Relaxed point defects in AlGeO3 (P-31m)

Each is one defect in a periodic cell, named by the atoms that it adds and removes. Nearby atoms may have rearranged, and its site needn't be the most stable one. Unless it was free, the lattice is the bulk crystal's, which may come from another functional.

O in place of one Al atom (Al15Ge16O49, charge +1, atomic moments summing to 1.8 μB), loosely relaxed in r2SCAN:
80
Lattice="-4.8216 -8.3513 0 -9.6432 0 0 0 0 -11.5696" pbc="T T T"
Al -9.691 -5.574 -11.56
Al -7.266 -7.007 -11.416
O -5.66 -4.168 -10.655
O -12.858 -8.339 -10.565
O -3.29 -2.773 -10.614
O -5.69 -1.505 -10.556
O -10.516 -6.927 -10.545
O -8.137 -5.628 -10.489
O -10.374 -4.16 -10.525
O -8.094 -2.718 -10.537
O -0.868 -1.475 -10.515
O -3.224 -0.055 -10.507
O -12.869 -5.642 -10.42
O -5.876 -7.001 -10.221
Ge -2.418 -4.173 -9.907
Ge -4.901 -0.034 -9.875
Ge -7.391 -4.175 -9.821
Ge -0.028 -0.039 -9.832
Ge -12.031 -4.183 -7.474
Ge -9.602 -0.035 -7.456
Ge -4.809 -0.022 -7.481
Ge -7.181 -4.188 -7.435
O -11.192 -5.637 -6.851
O -13.6 -6.932 -6.81
O -8.775 -6.927 -6.845
O -6.359 -5.644 -6.825
O -8.862 -4.195 -6.836
O -4.06 -4.191 -6.833
O -11.18 -2.741 -6.833
O -6.355 -2.737 -6.817
O -8.764 -1.475 -6.796
O -3.957 -1.461 -6.829
O -6.473 -0.022 -6.809
O -1.632 -0.024 -6.808
Al -12.025 -6.976 -5.788
Al -7.204 -6.991 -5.796
Al -9.616 -5.594 -5.815
Al -4.781 -5.591 -5.787
Al -9.607 -2.805 -5.788
Al -4.779 -2.792 -5.778
Al -7.196 -1.402 -5.761
Al -2.385 -1.406 -5.787
O -10.45 -6.911 -4.768
O -8.04 -5.655 -4.755
O -12.852 -5.636 -4.765
O -10.334 -4.2 -4.777
O -3.205 -2.75 -4.767
O -5.632 -6.917 -4.742
O -5.523 -4.197 -4.747
O -8.032 -2.753 -4.737
O -10.45 -1.474 -4.742
O -5.621 -1.464 -4.731
O -7.946 -0.016 -4.722
O -3.123 -0.017 -4.745
Ge -12.002 -4.195 -4.123
Ge -7.196 -4.214 -4.143
Ge -9.625 -0.017 -4.098
Ge -4.797 0 -4.097
Ge -7.318 -4.04 -1.753
Ge -9.656 -8.269 -1.693
Ge -2.392 -4.136 -1.74
Ge -0.01 0 -1.67
O -4.111 -3.935 -1.363
O -13.604 -6.918 -1.154
O -6.43 -2.672 -1.081
O -1.568 -2.691 -1.06
O -3.98 -1.36 -1.061
O -11.322 -8.313 -1.035
O -6.48 -8.296 -0.963
O -8.774 -6.85 -1.019
O -11.264 -5.578 -1.007
O -8.93 -4.164 -1.037
O -8.821 -1.466 -1.048
O -6.457 -5.544 -0.914
Al -4.801 -2.737 -0.154
Al -12.167 -6.897 -0.001
O -5.343 -5.268 -0.013
Al -9.676 -2.768 -0.001
Al -7.255 -1.352 -0.012
Al -2.423 -1.389 -0.002

O in place of one Al atom (Al15Ge16O49, charge -1), loosely relaxed in r2SCAN:
80
Lattice="-4.8216 -8.3513 0 -9.6432 0 0 0 0 -11.5696" pbc="T T T"
Al -9.704 -5.57 -11.551
Al -7.228 -7.001 -11.346
O -5.667 -4.134 -10.669
O -3.294 -2.782 -10.651
O -12.867 -8.34 -10.567
O -5.702 -1.516 -10.574
O -10.53 -6.924 -10.544
O -8.151 -5.621 -10.459
O -10.378 -4.157 -10.526
O -8.094 -2.716 -10.538
O -0.875 -1.498 -10.501
O -3.256 -0.068 -10.506
O -12.878 -5.637 -10.396
O -5.949 -7.058 -10.079
Ge -2.435 -4.187 -9.91
Ge -4.926 -0.043 -9.902
Ge -7.357 -4.168 -9.841
Ge -0.05 -0.035 -9.834
Ge -12.026 -4.174 -7.51
Ge -7.169 -4.186 -7.45
Ge -9.586 -0.051 -7.469
Ge -4.81 -0.029 -7.494
O -8.77 -6.935 -6.851
O -11.19 -5.638 -6.857
O -13.596 -6.94 -6.805
O -6.356 -5.642 -6.824
O -8.85 -4.196 -6.842
O -4.055 -4.193 -6.828
O -11.171 -2.741 -6.832
O -6.347 -2.736 -6.808
O -8.748 -1.488 -6.782
O -3.953 -1.462 -6.829
O -6.468 -0.027 -6.8
O -1.622 -0.031 -6.805
Al -12.027 -6.976 -5.787
Al -7.191 -6.999 -5.802
Al -9.615 -5.595 -5.829
Al -4.771 -5.597 -5.788
Al -9.606 -2.805 -5.787
Al -4.767 -2.8 -5.773
Al -2.369 -1.416 -5.788
Al -7.195 -1.403 -5.744
O -10.443 -6.913 -4.774
O -8.036 -5.663 -4.765
O -12.842 -5.634 -4.771
O -10.319 -4.207 -4.792
O -3.195 -2.756 -4.772
O -5.629 -6.919 -4.746
O -5.523 -4.202 -4.75
O -8.023 -2.766 -4.73
O -10.445 -1.483 -4.743
O -5.612 -1.465 -4.724
O -7.944 -0.018 -4.716
O -3.121 -0.021 -4.746
Ge -9.612 -8.347 -4.081
Ge -11.983 -4.2 -4.103
Ge -7.19 -4.227 -4.124
Ge -9.631 -0.026 -4.067
Ge -4.827 -8.328 -1.664
Ge -9.66 -8.243 -1.671
Ge -7.3 -4.08 -1.729
Ge -2.408 -4.118 -1.745
O -4.097 -3.85 -1.498
O -13.611 -6.908 -1.183
O -6.441 -2.666 -1.111
O -1.553 -2.674 -1.072
O -3.981 -1.327 -1.07
O -11.326 -8.303 -1.038
O -8.769 -6.834 -1.001
O -11.266 -5.569 -1.011
O -8.928 -4.165 -1.036
O -8.823 -1.465 -1.05
O -6.472 -8.287 -0.923
O -6.485 -5.557 -0.893
Al -4.786 -2.772 -0.226
Al -12.236 -6.857 -0.004
O -5.338 -5.266 0.001
Al -9.679 -2.765 -0.003
Al -2.428 -1.385 -0.003
Al -7.262 -1.343 -0.026

O in place of one Al atom (Al15Ge16O49, charge -3), loosely relaxed in r2SCAN:
80
Lattice="-4.8216 -8.3513 0 -9.6432 0 0 0 0 -11.5696" pbc="T T T"
Al -12.106 -6.931 -11.538
Al -7.005 -6.912 -11.532
Al -9.53 -5.622 -11.5
Al -4.767 -2.93 -11.514
Al -9.539 -2.814 -11.504
Al -7.15 -1.418 -11.52
Al -2.336 -1.42 -11.524
O -3.149 -2.83 -10.598
O -10.4 -6.931 -10.486
O -7.968 -5.648 -10.497
O -10.268 -4.206 -10.465
O -8 -2.735 -10.471
O -10.412 -1.52 -10.467
O -5.577 -1.479 -10.489
O -3.082 -0.059 -10.469
O -7.925 -0.037 -10.495
O -12.732 -5.696 -10.407
O -5.678 -6.982 -10.329
O -5.471 -4.09 -10.329
Ge -11.973 -4.259 -9.86
Ge -7.123 -4.194 -9.855
Ge -9.609 -0.02 -9.856
Ge -4.755 -0.026 -9.873
Ge -9.735 -8.335 -7.474
Ge -7.34 -4.187 -7.468
Ge -2.474 -4.179 -7.468
Ge -0.075 -0.034 -7.468
O -8.917 -6.9 -6.76
O -4.081 -6.925 -6.789
O -11.307 -5.645 -6.79
O -6.507 -5.645 -6.799
O -9 -4.185 -6.763
O -4.165 -4.185 -6.84
O -6.506 -2.716 -6.816
O -1.655 -2.713 -6.816
O -4.083 -1.441 -6.815
O -6.584 -0.002 -6.798
O -1.76 -0.004 -6.805
O -8.908 -1.472 -6.749
Al -7.331 -6.959 -5.751
Al -4.921 -5.583 -5.79
Al -4.919 -2.785 -5.805
Al -2.499 -1.397 -5.777
Al -12.152 -6.962 -5.747
Al -9.764 -5.553 -5.698
Al -9.764 -2.809 -5.708
Al -7.336 -1.402 -5.749
O -3.364 -5.634 -4.752
O -5.682 -4.177 -4.833
O -3.352 -2.716 -4.791
O -10.575 -6.929 -4.689
O -5.755 -6.919 -4.727
O -8.163 -5.618 -4.694
O -10.569 -4.177 -4.727
O -8.164 -2.739 -4.701
O -5.751 -1.449 -4.729
O -0.943 -1.444 -4.714
O -8.066 -0.007 -4.725
O -3.245 -0.008 -4.734
Ge -7.291 -4.172 -4.032
Ge -2.693 -4.167 -3.959
Ge -4.901 -0.025 -4.024
Ge -0.094 -0.006 -4.027
O -4.429 -3.984 -2.662
Ge -11.766 -4.209 -1.68
Ge -7.135 -4.24 -1.651
Ge -9.541 -0.015 -1.635
Ge -4.746 -0.044 -1.605
O -3.91 -4.114 -1.268
O -13.412 -6.999 -1.211
O -6.401 -5.715 -1.164
O -8.716 -6.965 -0.978
O -11.078 -5.672 -0.968
O -8.832 -4.205 -0.989
O -6.324 -2.783 -0.967
O -11.066 -2.723 -1.003
O -8.716 -1.501 -1.008
O -3.903 -1.494 -0.998
O -6.401 -0.043 -0.96
O -1.568 -0.043 -0.96

O in place of one Al atom (Al15Ge16O49, charge -5), loosely relaxed in r2SCAN:
80
Lattice="-4.8216 -8.3513 0 -9.6432 0 0 0 0 -11.5696" pbc="T T T"
Al -12.192 -6.872 -11.567
Al -2.383 -1.364 -11.55
Al -9.655 -5.555 -11.466
Al -4.803 -2.906 -11.471
Al -7.176 -6.884 -11.276
O -5.651 -1.365 -10.572
O -7.994 -0.012 -10.573
O -10.55 -6.91 -10.525
O -10.416 -4.135 -10.509
O -8.036 -2.766 -10.542
O -3.183 -2.685 -10.524
O -10.449 -1.48 -10.508
O -3.161 -0.037 -10.455
O -12.818 -5.694 -10.342
O -8.296 -5.739 -10.168
O -5.807 -6.991 -10.106
Ge -7.087 -4.304 -10.091
O -5.395 -3.815 -10.008
Ge -9.67 -8.313 -9.89
Ge -2.459 -4.196 -9.887
Ge -9.632 -0.02 -9.847
Ge -7.22 -4.176 -7.618
Ge -12.017 -4.175 -7.508
Ge -9.611 -0.012 -7.49
Ge -4.829 -0.029 -7.493
O -6.374 -5.632 -6.862
O -8.913 -4.185 -6.875
O -6.368 -2.716 -6.862
O -1.666 -0.028 -6.856
O -13.585 -6.908 -6.839
O -8.807 -6.942 -6.848
O -11.199 -5.643 -6.829
O -4.029 -4.183 -6.82
O -11.187 -2.733 -6.812
O -3.966 -1.464 -6.83
O -8.791 -1.445 -6.807
O -6.487 -0.02 -6.8
Al -12.04 -6.973 -5.773
Al -7.213 -6.947 -5.834
Al -9.606 -5.561 -5.823
Al -4.819 -5.562 -5.817
Al -9.581 -2.813 -5.778
Al -4.827 -2.81 -5.804
Al -7.223 -1.45 -5.758
Al -2.384 -1.408 -5.791
O -5.613 -6.965 -4.869
O -8.066 -5.641 -4.851
O -10.457 -6.912 -4.754
O -12.869 -5.634 -4.758
O -10.382 -4.195 -4.766
O -5.54 -4.179 -4.831
O -8.04 -2.764 -4.822
O -3.227 -2.736 -4.755
O -10.469 -1.465 -4.751
O -3.125 -0.011 -4.765
O -5.615 -1.434 -4.742
O -7.96 -0.008 -4.729
Ge -9.604 -8.34 -4.056
Ge -12.04 -4.189 -4.063
Ge -0.007 -0.007 -4.067
Ge -7.155 -4.313 -3.939
O -6.481 -5.615 -2.687
Ge -9.6 -8.302 -1.605
Ge -4.818 -8.28 -1.646
Ge -7.155 -4.281 -1.62
Ge -2.422 -4.135 -1.643
O -13.537 -6.909 -1.188
O -11.3 -8.325 -1.071
O -4.045 -4.045 -1.092
O -11.172 -2.663 -1.07
O -8.805 -1.442 -1.058
O -11.219 -5.591 -1.001
O -8.928 -4.215 -0.963
O -6.335 -2.737 -0.956
O -3.926 -1.397 -1.033
O -6.448 -8.238 -0.885
O -8.765 -6.881 -0.91
O -6.623 -5.212 -0.166
Al -9.603 -2.799 0.001
Al -7.207 -1.406 -0.029

O in place of one Al atom (Al15Ge16O49, charge -2, atomic moments summing to 0.9 μB), loosely relaxed in r2SCAN:
80
Lattice="-4.8216 -8.3513 0 -9.6432 0 0 0 0 -11.5696" pbc="T T T"
Al -12.158 -6.918 -11.567
Al -7.057 -6.896 -11.536
Al -9.579 -5.602 -11.516
Al -9.591 -2.79 -11.509
Al -7.215 -1.388 -11.517
Al -2.388 -1.394 -11.533
Al -4.861 -2.842 -11.395
O -3.198 -2.803 -10.595
O -10.463 -6.894 -10.491
O -12.802 -5.638 -10.495
O -8.021 -5.622 -10.511
O -10.328 -4.186 -10.501
O -8.055 -2.719 -10.468
O -10.469 -1.499 -10.483
O -5.65 -1.424 -10.458
O -7.985 -0.002 -10.52
O -3.134 -0.029 -10.493
O -5.726 -6.961 -10.334
O -5.518 -4.063 -10.283
Ge -9.617 -8.325 -9.869
Ge -12.02 -4.244 -9.878
Ge -0.018 -0.001 -9.862
Ge -7.183 -4.179 -9.847
Ge -7.287 -4.203 -7.462
Ge -2.441 -4.198 -7.476
Ge -4.856 -0.015 -7.461
Ge -0.034 -0.032 -7.474
O -8.85 -6.926 -6.775
O -4.028 -6.932 -6.792
O -11.26 -5.65 -6.787
O -6.451 -5.653 -6.791
O -8.954 -4.203 -6.778
O -4.109 -4.199 -6.794
O -1.622 -2.751 -6.787
O -6.448 -2.743 -6.8
O -8.851 -1.476 -6.783
O -4.03 -1.47 -6.794
O -6.529 -0.024 -6.796
O -1.711 -0.026 -6.793
Al -12.1 -6.989 -5.759
Al -4.874 -5.599 -5.776
Al -9.688 -2.805 -5.755
Al -4.875 -2.808 -5.775
Al -7.281 -1.416 -5.756
Al -2.451 -1.412 -5.76
Al -7.271 -6.981 -5.747
Al -9.685 -5.592 -5.743
O -5.626 -4.198 -4.774
O -10.524 -6.934 -4.705
O -5.698 -6.934 -4.726
O -3.297 -5.652 -4.728
O -8.112 -5.64 -4.704
O -10.431 -4.2 -4.725
O -8.119 -2.746 -4.722
O -3.303 -2.749 -4.713
O -5.7 -1.47 -4.714
O -0.889 -1.478 -4.722
O -8.019 -0.025 -4.729
O -3.195 -0.027 -4.717
Ge -2.473 -4.208 -4.087
Ge -7.273 -4.183 -4.041
Ge -4.86 -0.028 -4.031
Ge -0.049 -0.033 -4.04
O -4.61 -4.212 -2.434
Ge -11.776 -4.197 -1.73
Ge -14.408 -8.349 -1.649
Ge -7.199 -4.213 -1.639
Ge -4.789 -0.03 -1.604
O -13.469 -6.961 -1.243
O -6.443 -5.681 -1.155
O -3.982 -4.094 -1.228
O -8.765 -6.946 -0.982
O -11.122 -5.661 -1.028
O -8.902 -4.18 -1.013
O -11.137 -2.712 -1.036
O -8.769 -1.483 -1.011
O -3.972 -1.502 -0.986
O -6.45 -0.025 -0.972
O -1.617 -0.024 -0.979
O -6.367 -2.767 -0.938

O in place of one Al atom (Al15Ge16O49, charge -4, atomic moments summing to 0.7 μB), loosely relaxed in r2SCAN:
80
Lattice="-4.8216 -8.3513 0 -9.6432 0 0 0 0 -11.5696" pbc="T T T"
Al -9.609 -2.79 -11.556
Al -2.38 -1.358 -11.554
Al -9.66 -5.563 -11.468
Al -4.785 -2.893 -11.474
Al -7.17 -6.895 -11.255
O -8.016 -2.782 -10.566
O -5.648 -1.368 -10.588
O -7.998 -0.003 -10.58
O -10.543 -6.91 -10.53
O -10.402 -4.134 -10.516
O -3.172 -2.687 -10.534
O -10.442 -1.472 -10.511
O -3.163 -0.038 -10.454
O -12.818 -5.685 -10.358
O -8.28 -5.721 -10.191
O -5.811 -6.994 -10.075
Ge -7.071 -4.303 -10.054
O -5.388 -3.802 -10.014
Ge -9.674 -8.318 -9.889
Ge -2.449 -4.197 -9.892
Ge -9.627 -0.019 -9.834
Ge -7.218 -4.187 -7.605
Ge -12.025 -4.181 -7.513
Ge -9.598 -0.041 -7.479
Ge -4.834 -0.037 -7.501
O -8.805 -6.949 -6.862
O -6.375 -5.637 -6.852
O -8.902 -4.184 -6.859
O -13.595 -6.931 -6.818
O -11.208 -5.651 -6.837
O -4.038 -4.193 -6.825
O -11.19 -2.742 -6.814
O -6.384 -2.734 -6.833
O -8.782 -1.472 -6.772
O -3.967 -1.469 -6.835
O -6.49 -0.03 -6.801
O -1.649 -0.039 -6.84
Al -12.042 -6.981 -5.77
Al -7.212 -6.966 -5.843
Al -9.622 -5.578 -5.842
Al -4.813 -5.578 -5.82
Al -9.604 -2.827 -5.775
Al -4.815 -2.809 -5.812
Al -2.386 -1.417 -5.788
Al -7.211 -1.444 -5.748
O -8.08 -5.65 -4.866
O -5.629 -6.953 -4.822
O -10.457 -6.921 -4.764
O -12.873 -5.641 -4.757
O -10.379 -4.209 -4.767
O -5.531 -4.181 -4.828
O -8.041 -2.781 -4.757
O -3.229 -2.744 -4.76
O -3.126 -0.014 -4.769
O -10.466 -1.479 -4.743
O -5.616 -1.445 -4.735
O -7.962 -0.024 -4.72
Ge -9.605 -8.344 -4.056
Ge -7.173 -4.294 -4.067
Ge -12.041 -4.196 -4.068
Ge -9.652 -0.018 -4.059
O -6.61 -5.42 -2.715
Ge -9.597 -8.292 -1.609
Ge -4.801 -8.307 -1.645
Ge -2.424 -4.127 -1.646
Ge -7.172 -4.24 -1.495
O -13.548 -6.908 -1.205
O -11.299 -8.315 -1.073
O -4.055 -4.036 -1.11
O -11.165 -2.659 -1.07
O -8.791 -1.457 -1.058
O -11.215 -5.581 -1.007
O -8.929 -4.2 -0.998
O -6.336 -2.708 -1.004
O -3.925 -1.39 -1.032
O -6.435 -8.227 -0.887
O -8.752 -6.87 -0.917
O -6.572 -5.236 -0.165
Al -12.196 -6.862 -0.011
Al -7.205 -1.385 -0.023

O in place of one Ge atom (Al16Ge15O49, charge +2), loosely relaxed in r2SCAN:
80
Lattice="-4.8216 -8.3513 0 -9.6432 0 0 0 0 -11.5696" pbc="T T T"
Al -4.807 -2.767 -11.568
Al -9.629 -2.78 -11.536
Al -2.41 -1.378 -11.532
O -12.861 -5.578 -10.59
O -7.979 -8.318 -10.535
O -10.508 -6.903 -10.543
O -8.034 -5.645 -10.528
O -10.371 -4.169 -10.523
O -5.543 -4.207 -10.538
O -8.039 -2.723 -10.528
O -3.243 -2.714 -10.519
O -10.528 -1.542 -10.473
O -5.689 -1.429 -10.521
O -12.965 -8.222 -10.43
O -5.405 -7.021 -10.396
O -14.33 -8.164 -10.027
Ge -9.645 -8.336 -9.872
Ge -12.043 -4.16 -9.864
Ge -7.218 -4.176 -9.87
Ge -7.239 -4.193 -7.479
Ge -2.416 -4.186 -7.473
Ge -4.832 -0.012 -7.476
Ge -9.656 -0.024 -7.093
O -13.615 -6.881 -6.944
O -8.788 -1.513 -6.934
O -1.736 -0.017 -6.934
O -8.823 -6.918 -6.817
O -11.222 -5.633 -6.825
O -6.407 -5.64 -6.822
O -8.907 -4.201 -6.823
O -4.089 -4.185 -6.827
O -6.401 -2.751 -6.82
O -1.583 -2.743 -6.814
O -4.005 -1.462 -6.824
O -6.502 -0.017 -6.822
Al -12.027 -6.963 -5.798
Al -7.271 -6.95 -5.79
Al -9.651 -5.584 -5.778
Al -4.838 -5.547 -5.799
Al -9.656 -2.84 -5.793
Al -4.832 -2.798 -5.781
Al -7.205 -1.423 -5.791
Al -2.453 -1.431 -5.794
O -5.638 -6.968 -4.839
O -3.266 -5.657 -4.767
O -8.086 -2.728 -4.753
O -0.818 -1.417 -4.839
O -8.035 -0.016 -4.839
O -3.141 -0.016 -4.754
O -10.488 -6.92 -4.735
O -8.076 -5.637 -4.73
O -10.393 -4.194 -4.739
O -5.568 -4.192 -4.736
O -3.259 -2.746 -4.741
O -5.665 -1.462 -4.732
Ge -7.243 -4.181 -4.102
Ge -2.428 -4.204 -4.11
Ge -9.652 -0.018 -4.062
Ge -4.82 -0.014 -4.098
Ge -7.215 -4.201 -1.683
Ge -2.386 -4.13 -1.723
Ge -4.858 -0.006 -1.693
Ge -14.454 -8.335 -1.64
O -8.841 -6.892 -1.069
O -11.192 -5.585 -1.076
O -4.063 -4.131 -1.074
O -6.372 -2.744 -1.053
O -11.36 -8.35 -0.99
O -3.973 -6.882 -1.039
O -6.37 -5.662 -0.987
O -8.876 -4.165 -1.019
O -1.555 -2.694 -1.046
O -3.987 -1.417 -1.017
O -6.445 -8.322 -0.933
O -8.807 -1.399 -0.942
Al -12.029 -6.874 -0.062
Al -4.756 -5.503 -0.062
Al -7.319 -6.966 -0.05
Al -9.639 -5.548 -0.003
Al -7.207 -1.456 -0.025

O in place of one Ge atom (Al16Ge15O49, charge -2), loosely relaxed in r2SCAN:
80
Lattice="-4.8216 -8.3513 0 -9.6432 0 0 0 0 -11.5696" pbc="T T T"
Al -9.653 -2.845 -11.452
Al -7.179 -1.422 -11.458
Al -7.238 -7.094 -11.364
Al -11.951 -6.983 -11.387
Al -4.714 -5.637 -11.363
Al -2.451 -1.497 -11.385
O -10.295 -6.848 -10.639
O -8.017 -5.666 -10.554
O -10.223 -4.381 -10.617
O -5.556 -4.245 -10.555
O -3.393 -2.867 -10.642
O -5.565 -1.693 -10.618
O -12.726 -5.533 -10.479
O -8.035 -2.794 -10.515
O -3.319 -0.103 -10.479
O -10.801 -2.086 -10.255
O -7.257 -0.049 -10.257
O -5.73 -6.789 -10.058
Ge -7.203 -4.234 -9.902
Ge -11.81 -3.938 -9.943
Ge -5.161 -0.095 -9.943
O -5.02 -7.973 -9.485
Ge -4.912 -8.2 -7.652
Ge -9.716 -8.296 -7.558
Ge -2.431 -4.09 -7.557
Ge -7.269 -4.121 -7.51
O -6.535 -8.266 -6.879
O -8.868 -6.848 -6.873
O -4.045 -6.829 -6.874
O -8.949 -4.097 -6.873
O -4.108 -4.1 -6.871
O -6.449 -2.654 -6.872
O -8.892 -1.308 -6.945
O -11.364 -8.274 -6.816
O -6.435 -5.564 -6.835
O -11.27 -5.548 -6.847
O -1.625 -2.651 -6.817
O -4.033 -1.37 -6.848
Al -12.107 -6.891 -5.823
Al -7.283 -6.9 -5.829
Al -9.696 -5.502 -5.831
Al -4.856 -5.499 -5.827
Al -9.692 -2.692 -5.846
Al -4.859 -2.708 -5.83
Al -7.294 -1.307 -5.844
Al -2.451 -1.316 -5.826
O -12.857 -8.285 -4.757
O -8.011 -8.281 -4.792
O -10.524 -6.836 -4.768
O -8.118 -5.556 -4.805
O -3.295 -5.558 -4.79
O -10.416 -4.1 -4.792
O -5.601 -4.103 -4.805
O -8.108 -2.668 -4.802
O -3.288 -2.659 -4.77
O -5.713 -1.384 -4.79
O -0.869 -1.364 -4.76
O -5.7 -6.839 -4.743
Ge -9.688 -8.295 -4.111
Ge -4.868 -8.282 -4.051
Ge -7.264 -4.129 -4.113
Ge -2.443 -4.112 -4.111
Ge -7.143 -4.341 -1.67
Ge -12.028 -4.247 -1.699
Ge -4.777 -0.064 -1.7
Ge -9.627 -0.035 -1.484
O -8.678 -6.983 -1.119
O -11.183 -5.722 -1.145
O -4.086 -4.331 -1.118
O -8.835 -4.234 -1.114
O -11.187 -2.809 -1.07
O -6.39 -2.821 -1.116
O -3.924 -1.534 -1.147
O -6.444 -0.072 -1.071
O -6.307 -5.787 -0.95
O -8.807 -1.457 -0.815
O -13.597 -7.04 -0.701
O -1.577 -0.101 -0.702
Al -9.552 -5.638 -0.153
Al -4.815 -2.903 -0.154

O in place of one Ge atom (Al16Ge15O49, charge -4), loosely relaxed in r2SCAN:
80
Lattice="-4.8216 -8.3513 0 -9.6432 0 0 0 0 -11.5696" pbc="T T T"
Al -7.271 -6.953 -11.375
Al -12.036 -6.927 -11.372
Al -4.814 -5.533 -11.372
Al -9.635 -2.816 -11.37
Al -7.218 -1.418 -11.365
Al -2.455 -1.397 -11.38
O -10.359 -6.777 -10.716
O -8.241 -5.576 -10.718
O -10.341 -4.343 -10.713
O -5.522 -4.005 -10.718
O -3.423 -2.772 -10.718
O -5.54 -1.568 -10.714
O -3.151 -5.448 -10.51
O -7.974 -2.9 -10.503
O -3.354 0.001 -10.515
O -12.046 -8.346 -10.227
O -6.037 -6.254 -10.226
O -1.222 -2.098 -10.233
Ge -10.018 -8.348 -9.98
Ge -7.05 -4.499 -9.979
Ge -2.23 -3.85 -9.982
O -9.647 -0.018 -9.233
Ge -7.214 -4.216 -7.56
Ge -2.392 -4.134 -7.562
Ge -4.872 0 -7.564
Ge -0.004 -0.001 -7.595
O -8.82 -6.923 -6.861
O -11.234 -5.606 -6.861
O -8.888 -4.173 -6.86
O -4.067 -4.178 -6.861
O -6.413 -2.745 -6.861
O -3.999 -1.429 -6.86
O -6.396 -5.632 -6.776
O -1.574 -2.72 -6.777
O -6.506 -0.001 -6.778
O -4.006 -6.932 -6.737
O -8.829 -1.418 -6.731
O -1.643 -0.001 -6.733
Al -12.078 -6.957 -5.792
Al -7.229 -6.979 -5.79
Al -9.647 -5.568 -5.843
Al -4.813 -5.584 -5.791
Al -9.634 -2.767 -5.788
Al -4.826 -2.784 -5.842
Al -7.257 -1.395 -5.79
Al -2.408 -1.373 -5.79
O -10.489 -6.887 -4.787
O -8.086 -5.638 -4.785
O -3.237 -5.6 -4.752
O -10.368 -4.18 -4.785
O -5.546 -4.172 -4.785
O -3.263 -2.715 -4.786
O -5.668 -1.466 -4.785
O -3.183 0 -4.751
O -8.057 -2.754 -4.749
O -5.668 -6.893 -4.646
O -0.847 -1.459 -4.643
O -7.961 0 -4.645
Ge -7.216 -4.21 -4.101
Ge -2.395 -4.144 -4.102
Ge -4.865 0 -4.101
Ge -0.002 0 -4.002
Ge -9.7 -8.348 -1.709
Ge -7.214 -4.217 -1.709
Ge -2.395 -4.134 -1.711
Ge -0.004 0 -1.432
O -8.76 -6.91 -1.225
O -11.259 -5.663 -1.221
O -4.109 -4.227 -1.222
O -8.929 -4.122 -1.22
O -6.437 -2.685 -1.222
O -3.938 -1.437 -1.224
O -11.37 -8.35 -1.097
O -6.378 -5.665 -1.098
O -1.558 -2.686 -1.102
O -6.432 -8.35 -0.687
O -4.024 -6.961 -0.682
O -8.845 -1.389 -0.678
Al -9.648 -5.565 -0.274
Al -4.83 -2.781 -0.275

O in place of one Ge atom (Al16Ge15O49, charge +1, atomic moments summing to 0.9 μB), loosely relaxed in r2SCAN:
80
Lattice="-4.8216 -8.3513 0 -9.6432 0 0 0 0 -11.5696" pbc="T T T"
Al -7.245 -6.995 -11.546
Al -9.647 -2.807 -11.539
Al -7.257 -1.421 -11.543
Al -2.428 -1.408 -11.54
O -3.217 -5.572 -10.565
O -10.489 -6.908 -10.529
O -8.032 -5.655 -10.508
O -10.373 -4.203 -10.521
O -5.557 -4.187 -10.528
O -8.066 -2.734 -10.508
O -3.273 -2.733 -10.521
O -5.702 -1.435 -10.507
O -3.154 -0.001 -10.51
O -12.886 -8.197 -10.352
O -5.471 -6.913 -10.354
O -0.962 -1.667 -10.429
O -4.683 -8.106 -9.959
Ge -9.647 -8.349 -9.869
Ge -12.045 -4.161 -9.868
Ge -7.226 -4.179 -9.867
Ge -12.056 -4.182 -7.476
Ge -7.233 -4.175 -7.485
Ge -4.818 -0.002 -7.484
Ge -14.459 -8.345 -7.414
O -13.617 -6.886 -6.954
O -8.8 -1.462 -6.959
O -1.684 -0.003 -6.96
O -8.807 -6.905 -6.831
O -11.213 -5.63 -6.837
O -6.399 -5.625 -6.835
O -8.904 -4.182 -6.833
O -4.088 -4.177 -6.837
O -11.219 -2.733 -6.834
O -6.394 -2.731 -6.83
O -3.988 -1.453 -6.833
O -6.491 -0.005 -6.835
Al -12.033 -6.963 -5.812
Al -7.244 -6.946 -5.808
Al -9.643 -5.571 -5.789
Al -4.833 -5.553 -5.812
Al -9.654 -2.809 -5.81
Al -4.822 -2.787 -5.789
Al -7.211 -1.398 -5.808
Al -2.423 -1.416 -5.811
O -10.478 -6.911 -4.751
O -5.643 -6.937 -4.824
O -12.903 -5.649 -4.79
O -10.388 -4.183 -4.755
O -8.078 -2.717 -4.778
O -3.247 -2.738 -4.756
O -10.464 -1.425 -4.826
O -8.004 -0.006 -4.824
O -3.133 -0.005 -4.779
O -8.067 -5.625 -4.747
O -5.564 -4.18 -4.75
O -5.656 -1.449 -4.747
Ge -12.064 -4.198 -4.114
Ge -7.238 -4.171 -4.105
Ge -9.645 -0.006 -4.097
Ge -4.811 -0.004 -4.103
Ge -12.053 -4.178 -1.707
Ge -7.214 -4.205 -1.67
Ge -4.855 0 -1.673
Ge -4.815 -8.341 -1.635
O -11.2 -5.625 -1.064
O -4.09 -4.161 -1.064
O -11.222 -2.738 -1.053
O -13.623 -6.896 -1.008
O -8.805 -6.916 -1.033
O -6.375 -5.662 -0.979
O -8.881 -4.19 -1.019
O -6.407 -2.733 -1.031
O -4.009 -1.436 -1.019
O -6.535 -0.003 -0.979
O -8.835 -1.416 -0.927
O -1.63 -0.009 -0.929
Al -12.049 -6.903 -0.001
Al -9.631 -5.576 0
Al -4.773 -5.535 -0.002
Al -4.833 -2.779 0
